Relaxed structures from a DFT study of these cases, among others:
- an antiparallel bilayer of ZrS2 on H-MoTe2 in AbA BaC stacking; sites lettered from the bottom, anions in capitals, strained to a common lattice
- an antiparallel bilayer of ZrS2 on H-MoTe2 in AbA CbA stacking; sites lettered from the bottom, anions in capitals, strained to a common lattice
- an antiparallel bilayer of ZrS2 on H-MoTe2 midway between AbA BaC and AbA CbA stacking; sites lettered from the bottom, anions in capitals, strained to a common lattice
- an antiparallel bilayer of ZrS2 on H-MoTe2 in AbA AcB stacking; sites lettered from the bottom, anions in capitals, strained to a common lattice
- an antiparallel bilayer of ZrS2 on H-MoTe2 sliding from AbA BaC to AbA CbA stacking; sites lettered from the bottom, anions in capitals, strained to a common lattice
- an antiparallel bilayer of ZrS2 on H-MoTe2 with its upper layer shifted 1/6 of the cell's long diagonal from AbA AcB stacking; sites lettered from the bottom, anions in capitals, strained to a common lattice
- an antiparallel bilayer of ZrS2 on H-MoTe2 with its upper layer shifted 5/12 of the cell's long diagonal from AbA AcB stacking; sites lettered from the bottom, anions in capitals, strained to a common lattice
- an antiparallel bilayer of ZrS2 on H-MoTe2 with its upper layer shifted 7/12 of the cell's long diagonal from AbA AcB stacking; sites lettered from the bottom, anions in capitals, strained to a common lattice

They can include metastable forms, forms that only their symmetry keeps from distorting, and reference structures, such as a clean host or a free molecule. Many lattices were held, and may come from another functional.

A free-standing sheet (1 Mo, 2 S, 2 Te and 1 Zr atoms), relaxed in r2SCAN+rVV10:
6
Lattice="3.1196 -1.8011 0 3.1196 1.8011 0 0 0 24" pbc="T T F"
Te 0 0 6.83
Mo 2.08 0 8.604
Te 0 0 10.38
S 0 0 14.216
Zr 4.159 0 15.694
S 2.08 0 17.17

A free-standing sheet (1 Mo, 2 S, 2 Te and 1 Zr atoms), relaxed in r2SCAN+rVV10 with the layers' lateral shift held:
6
Lattice="3.1196 -1.8011 0 3.1196 1.8011 0 0 0 24" pbc="T T F"
Te 0.003 0 6.949
Mo 2.08 0 8.724
Te 6.235 0 10.499
S 1.044 0 14.096
Zr 5.194 0 15.575
S 3.121 0 17.051

A free-standing sheet (1 Mo, 2 S, 2 Te and 1 Zr atoms), relaxed in r2SCAN+rVV10:
6
Lattice="3.1196 -1.8011 0 3.1196 1.8011 0 0 0 24" pbc="T T F"
Te 0 0 7.085
Mo 2.08 0 8.86
Te 0 0 10.635
S 2.08 0 13.959
Zr 0 0 15.44
S 4.159 0 16.916

A free-standing sheet (1 Mo, 2 S, 2 Te and 1 Zr atoms), relaxed in r2SCAN+rVV10 with the layers' lateral shift held:
6
Lattice="3.1196 -1.8011 0 3.1196 1.8011 0 0 0 24" pbc="T T F"
Te 6.238 0 7.066
Mo 2.08 0 8.841
Te 0.001 0 10.616
S 2.597 0 13.978
Zr 0.523 0 15.459
S 4.679 0 16.935

A free-standing sheet (1 Mo, 2 S, 2 Te and 1 Zr atoms), relaxed in r2SCAN+rVV10 with the layers' lateral shift held:
6
Lattice="3.1196 -1.8011 0 3.1196 1.8011 0 0 0 24" pbc="T T F"
Te 0 0 7.061
Mo 2.08 0 8.835
Te 0 0 10.611
S 3.119 0 13.983
Zr 1.042 0 15.464
S 5.198 0 16.94

A free-standing sheet (1 Mo, 2 S, 2 Te and 1 Zr atoms), relaxed in r2SCAN+rVV10 with the layers' lateral shift held:
6
Lattice="3.1196 -1.8011 0 3.1196 1.8011 0 0 0 24" pbc="T T F"
Te 0.001 0 7.099
Mo 2.08 0 8.874
Te 6.237 0 10.648
S 3.641 0 13.945
Zr 1.56 0 15.427
S 5.718 0 16.903

A free-standing sheet (1 Mo, 2 S, 2 Te and 1 Zr atoms), relaxed in r2SCAN+rVV10:
6
Lattice="3.1196 -1.8011 0 3.1196 1.8011 0 0 0 24" pbc="T T F"
Te 0 0 7.135
Mo 2.08 0 8.91
Te 0 0 10.683
S 4.159 0 13.908
Zr 2.08 0 15.391
S 0 0 16.867

A free-standing sheet (1 Mo, 2 S, 2 Te and 1 Zr atoms), relaxed in r2SCAN+rVV10 with the layers' lateral shift held:
6
Lattice="3.1196 -1.8011 0 3.1196 1.8011 0 0 0 24" pbc="T T F"
Te 6.236 0 6.957
Mo 2.079 0 8.731
Te 0.004 0 10.507
S 5.195 0 14.088
Zr 3.124 0 15.567
S 1.04 0 17.044

A free-standing sheet (1 Mo, 2 S, 2 Te and 1 Zr atoms), relaxed in rev-vdW-DF2:
6
Lattice="3.105 -1.7927 0 3.105 1.7927 0 0 0 24" pbc="T T F"
Te 0 0 6.851
Mo 2.07 0 8.644
Te 0 0 10.439
S 0 0 14.164
Zr 4.14 0 15.659
S 2.07 0 17.15

A free-standing sheet (1 Mo, 2 S, 2 Te and 1 Zr atoms), relaxed in rev-vdW-DF2 with the layers' lateral shift held:
6
Lattice="3.105 -1.7927 0 3.105 1.7927 0 0 0 24" pbc="T T F"
Te 0.004 0 6.966
Mo 2.07 0 8.759
Te 6.206 0 10.555
S 1.041 0 14.047
Zr 5.168 0 15.544
S 3.107 0 17.035

A free-standing sheet (1 Mo, 2 S, 2 Te and 1 Zr atoms), relaxed in rev-vdW-DF2:
6
Lattice="3.105 -1.7927 0 3.105 1.7927 0 0 0 24" pbc="T T F"
Te 0 0 7.101
Mo 2.07 0 8.894
Te 0 0 10.691
S 2.07 0 13.91
Zr 0 0 15.411
S 4.14 0 16.9

A free-standing sheet (1 Mo, 2 S, 2 Te and 1 Zr atoms), relaxed in rev-vdW-DF2 with the layers' lateral shift held:
6
Lattice="3.105 -1.7927 0 3.105 1.7927 0 0 0 24" pbc="T T F"
Te 6.209 0 7.085
Mo 2.07 0 8.879
Te 0.002 0 10.675
S 2.584 0 13.926
Zr 0.522 0 15.426
S 4.657 0 16.916

A free-standing sheet (1 Mo, 2 S, 2 Te and 1 Zr atoms), relaxed in rev-vdW-DF2 with the layers' lateral shift held:
6
Lattice="3.105 -1.7927 0 3.105 1.7927 0 0 0 24" pbc="T T F"
Te 0 0 7.084
Mo 2.07 0 8.878
Te 0 0 10.673
S 3.103 0 13.927
Zr 1.039 0 15.427
S 5.173 0 16.917

A free-standing sheet (1 Mo, 2 S, 2 Te and 1 Zr atoms), relaxed in rev-vdW-DF2 with the layers' lateral shift held:
6
Lattice="3.105 -1.7927 0 3.105 1.7927 0 0 0 24" pbc="T T F"
Te 0.002 0 7.128
Mo 2.07 0 8.922
Te 6.208 0 10.716
S 3.624 0 13.882
Zr 1.553 0 15.383
S 5.691 0 16.874

A free-standing sheet (1 Mo, 2 S, 2 Te and 1 Zr atoms), relaxed in rev-vdW-DF2:
6
Lattice="3.105 -1.7927 0 3.105 1.7927 0 0 0 24" pbc="T T F"
Te 0 0 7.169
Mo 2.07 0 8.963
Te 0 0 10.755
S 4.14 0 13.841
Zr 2.07 0 15.344
S 0 0 16.834

A free-standing sheet (1 Mo, 2 S, 2 Te and 1 Zr atoms), relaxed in rev-vdW-DF2 with the layers' lateral shift held:
6
Lattice="3.105 -1.7927 0 3.105 1.7927 0 0 0 24" pbc="T T F"
Te 6.206 0 6.98
Mo 2.07 0 8.773
Te 0.005 0 10.568
S 5.17 0 14.034
Zr 3.11 0 15.531
S 1.035 0 17.021

A free-standing sheet (1 Mo, 2 S, 2 Te and 1 Zr atoms), relaxed in optB86b-vdW:
6
Lattice="3.1012 -1.7905 0 3.1012 1.7905 0 0 0 24" pbc="T T F"
Te 0 0 6.846
Mo 2.067 0 8.64
Te 0 0 10.436
S 0 0 14.164
Zr 4.135 0 15.661
S 2.067 0 17.154

A free-standing sheet (1 Mo, 2 S, 2 Te and 1 Zr atoms), relaxed in optB86b-vdW with the layers' lateral shift held:
6
Lattice="3.1012 -1.7905 0 3.1012 1.7905 0 0 0 24" pbc="T T F"
Te 0.004 0 6.961
Mo 2.068 0 8.755
Te 6.198 0 10.551
S 1.039 0 14.048
Zr 5.162 0 15.547
S 3.103 0 17.04

A free-standing sheet (1 Mo, 2 S, 2 Te and 1 Zr atoms), relaxed in optB86b-vdW:
6
Lattice="3.1012 -1.7905 0 3.1012 1.7905 0 0 0 24" pbc="T T F"
Te 0 0 7.095
Mo 2.067 0 8.889
Te 0 0 10.687
S 2.067 0 13.911
Zr 0 0 15.414
S 4.135 0 16.905

A free-standing sheet (1 Mo, 2 S, 2 Te and 1 Zr atoms), relaxed in optB86b-vdW with the layers' lateral shift held:
6
Lattice="3.1012 -1.7905 0 3.1012 1.7905 0 0 0 24" pbc="T T F"
Te 6.201 0 7.08
Mo 2.067 0 8.874
Te 0.002 0 10.671
S 2.581 0 13.927
Zr 0.521 0 15.429
S 4.651 0 16.921

A free-standing sheet (1 Mo, 2 S, 2 Te and 1 Zr atoms), relaxed in optB86b-vdW with the layers' lateral shift held:
6
Lattice="3.1012 -1.7905 0 3.1012 1.7905 0 0 0 24" pbc="T T F"
Te 0 0 7.078
Mo 2.067 0 8.872
Te 0 0 10.668
S 3.099 0 13.929
Zr 1.037 0 15.431
S 5.167 0 16.923

A free-standing sheet (1 Mo, 2 S, 2 Te and 1 Zr atoms), relaxed in optB86b-vdW with the layers' lateral shift held:
6
Lattice="3.1012 -1.7905 0 3.1012 1.7905 0 0 0 24" pbc="T T F"
Te 0.002 0 7.122
Mo 2.068 0 8.917
Te 6.2 0 10.711
S 3.62 0 13.885
Zr 1.551 0 15.387
S 5.684 0 16.88

A free-standing sheet (1 Mo, 2 S, 2 Te and 1 Zr atoms), relaxed in optB86b-vdW:
6
Lattice="3.1012 -1.7905 0 3.1012 1.7905 0 0 0 24" pbc="T T F"
Te 0 0 7.162
Mo 2.067 0 8.957
Te 0 0 10.751
S 4.135 0 13.844
Zr 2.067 0 15.348
S 0 0 16.84

A free-standing sheet (1 Mo, 2 S, 2 Te and 1 Zr atoms), relaxed in optB86b-vdW with the layers' lateral shift held:
6
Lattice="3.1012 -1.7905 0 3.1012 1.7905 0 0 0 24" pbc="T T F"
Te 6.198 0 6.974
Mo 2.067 0 8.768
Te 0.004 0 10.564
S 5.163 0 14.035
Zr 3.106 0 15.534
S 1.034 0 17.027

A free-standing sheet (1 Mo, 2 S, 2 Te and 1 Zr atoms), relaxed in LDA:
6
Lattice="3.0558 -1.7643 0 3.0558 1.7643 0 0 0 24" pbc="T T F"
Te 0 0 6.918
Mo 2.037 0 8.695
Te 0 0 10.472
S 0 0 14.113
Zr 4.074 0 15.6
S 2.037 0 17.083

A free-standing sheet (1 Mo, 2 S, 2 Te and 1 Zr atoms), relaxed in LDA with the layers' lateral shift held:
6
Lattice="3.0558 -1.7643 0 3.0558 1.7643 0 0 0 24" pbc="T T F"
Te 0.004 0 7.044
Mo 2.038 0 8.82
Te 6.108 0 10.599
S 1.024 0 13.985
Zr 5.085 0 15.475
S 3.059 0 16.958

A free-standing sheet (1 Mo, 2 S, 2 Te and 1 Zr atoms), relaxed in LDA:
6
Lattice="3.0558 -1.7643 0 3.0558 1.7643 0 0 0 24" pbc="T T F"
Te 0 0 7.189
Mo 2.037 0 8.965
Te 0 0 10.747
S 2.037 0 13.835
Zr 0 0 15.332
S 4.074 0 16.812

A free-standing sheet (1 Mo, 2 S, 2 Te and 1 Zr atoms), relaxed in LDA with the layers' lateral shift held:
6
Lattice="3.0558 -1.7643 0 3.0558 1.7643 0 0 0 24" pbc="T T F"
Te 6.11 0 7.175
Mo 2.037 0 8.951
Te 0.002 0 10.731
S 2.543 0 13.851
Zr 0.515 0 15.346
S 4.582 0 16.827

A free-standing sheet (1 Mo, 2 S, 2 Te and 1 Zr atoms), relaxed in LDA with the layers' lateral shift held:
6
Lattice="3.0558 -1.7643 0 3.0558 1.7643 0 0 0 24" pbc="T T F"
Te 0 0 7.179
Mo 2.037 0 8.956
Te 0 0 10.735
S 3.054 0 13.847
Zr 1.024 0 15.341
S 5.09 0 16.823

A free-standing sheet (1 Mo, 2 S, 2 Te and 1 Zr atoms), relaxed in LDA with the layers' lateral shift held:
6
Lattice="3.0558 -1.7643 0 3.0558 1.7643 0 0 0 24" pbc="T T F"
Te 0.002 0 7.234
Mo 2.037 0 9.012
Te 6.109 0 10.788
S 3.566 0 13.791
Zr 1.53 0 15.287
S 5.6 0 16.769

A free-standing sheet (1 Mo, 2 S, 2 Te and 1 Zr atoms), relaxed in LDA:
6
Lattice="3.0558 -1.7643 0 3.0558 1.7643 0 0 0 24" pbc="T T F"
Te 0 0 7.28
Mo 2.037 0 9.058
Te 0 0 10.833
S 4.074 0 13.743
Zr 2.037 0 15.242
S 0 0 16.725

A free-standing sheet (1 Mo, 2 S, 2 Te and 1 Zr atoms), relaxed in LDA with the layers' lateral shift held:
6
Lattice="3.0558 -1.7643 0 3.0558 1.7643 0 0 0 24" pbc="T T F"
Te 6.108 0 7.061
Mo 2.037 0 8.838
Te 0.004 0 10.616
S 5.089 0 13.968
Zr 3.061 0 15.458
S 1.018 0 16.941

A free-standing sheet (1 Mo, 2 S, 2 Te and 1 Zr atoms), relaxed in r2SCAN+rVV10 with the layers' lateral shift held:
6
Lattice="3.1196 -1.8011 0 3.1196 1.8011 0 0 0 24" pbc="T T F"
Te 3.12 1.797 7.016
Mo 2.08 0 8.79
Te 3.12 -1.797 10.566
S 3.119 0.446 14.028
Zr 1.042 0.454 15.508
S 5.198 0.451 16.984
